Relaxed structures: Ca5InSi2

One point defect at a time was put into Ca5InSi2: In-on-Si antisite; Ca vacancy (7-fold site). The perfect cell has 32 atoms. Its lattice was held, and the atoms relaxed.

A neutral Ca vacancy (7-fold site) in Ca5InSi2 (Fmmm), 32-atom cell, relaxed in r2SCAN:
31
Lattice="3.8968 3.8968 -7.6247 3.8968 3.8968 7.6247 7.7936 -7.7936 0" pbc="T T T"
Ca 10.374 -1.316 -5.589
Ca 5.279 1.382 -5.539
In 11.693 -3.877 -3.841
In 7.813 0.003 -3.841
Ca 9.205 -2.485 -2.108
Ca 5.337 -1.344 -2.059
Ca 2.553 1.44 -2.059
Ca 13.093 -1.46 -2.036
Ca 10.23 1.403 -2.036
Ca 6.366 2.469 -1.969
Si 8.594 -4.767 -0.13
Si 6.923 -3.097 -0.13
Si 12.592 0.901 -0.079
Si 3.034 -0.863 0.007
Si 10.899 -0.791 -0.04
Si 4.739 0.842 0.04
Si 8.642 3.027 0.033
Si 6.924 4.746 0.033
Ca 11.504 -3.783 0.24
Ca 7.908 -0.186 0.24
Ca 6.386 2.489 2.028
Ca 5.254 -1.416 2.076
Ca 13.112 -1.34 2.06
Ca 2.481 1.357 2.076
Ca 10.351 1.422 2.06
In 7.746 0.074 3.827
In 3.971 3.849 3.827
Ca 10.249 -1.441 5.356
Ca 5.259 1.362 5.585
Ca 11.692 -3.875 7.569
Ca 7.815 0.001 7.569

A neutral Ca vacancy (7-fold site) in Ca5InSi2 (Fmmm), 32-atom cell, relaxed in PBEsol:
31
Lattice="3.8563 3.8563 -7.5211 3.8563 3.8563 7.5211 7.7121 -7.7121 0" pbc="T T T"
Ca 10.285 -1.283 -5.49
Ca 5.214 1.358 -5.449
In 11.572 -3.839 -3.782
In 7.729 0.003 -3.782
Ca 9.098 -2.47 -2.095
Ca 12.948 -1.427 -2.023
Ca 5.266 -1.324 -2.045
Ca 2.532 1.41 -2.045
Ca 10.141 1.38 -2.023
Ca 6.308 2.452 -1.959
Si 8.513 -4.727 -0.127
Si 6.841 -3.055 -0.127
Si 12.474 0.906 -0.068
Si 2.993 -0.863 0.003
Si 10.779 -0.789 -0.037
Si 4.7 0.844 0.038
Si 8.559 2.984 0.034
Si 6.84 4.703 0.034
Ca 11.391 -3.752 0.224
Ca 7.816 -0.177 0.224
Ca 12.965 -1.315 2.047
Ca 10.253 1.397 2.047
Ca 6.328 2.472 2.02
Ca 5.185 -1.388 2.062
Ca 2.468 1.329 2.062
In 7.671 0.061 3.77
In 3.917 3.815 3.77
Ca 10.153 -1.415 5.271
Ca 5.19 1.334 5.49
Ca 11.571 -3.836 7.473
Ca 7.732 0.003 7.473
